Relaxed crystal structures

SiBr (P-3m1), relaxed in r2SCAN:
{"group": "P-3m1", "cell": {"a": 3.934, "c": 8.355}, "sites": [["Si", "2d", "1/3", "2/3", 0.0427], ["Br", "2d", "1/3", "2/3", 0.3102]]}

SiI2 (R-3), relaxed in r2SCAN:
{"group": "R-3", "cell": {"a": 18.12, "c": 8.716}, "sites": [["Si", "18f", 0.1386, 0.1101, 0.0336], ["I", "18f", 0.1556, 0.1246, 0.313], ["I", "18f", 0.2698, 0.2138, -0.0955]]}

CsSi (I41/acd), relaxed in SCAN:
{"group": "I4_1/acd", "origin": 2, "cell": {"a": 11.376, "c": 18.535}, "sites": [["Cs", "16e", 0.3587, 0, 0.25], ["Cs", "16f", 0.3797, 0.6297, 0.125], ["Si", "32g", 0.0567, 0.1596, 0.9208]]}

SiNF (Pca21), relaxed in r2SCAN:
{"group": "Pca2_1", "cell": {"a": 5.602, "b": 5.22, "c": 4.918}, "sites": [["Si", "4a", 0.3923, -0.112, 0.2815], ["N", "4a", 0.3707, -0.031, 0.6194], ["F", "4a", 0.4185, -0.4127, 0.2533]]}

SiNCl (Pca21), relaxed in r2SCAN:
{"group": "Pca2_1", "cell": {"a": 5.484, "b": 8.125, "c": 4.869}, "sites": [["Si", "4a", 0.4036, -0.0813, 0.2815], ["N", "4a", 0.3729, -0.0372, 0.6263], ["Cl", "4a", 0.4897, -0.3223, 0.223]]}
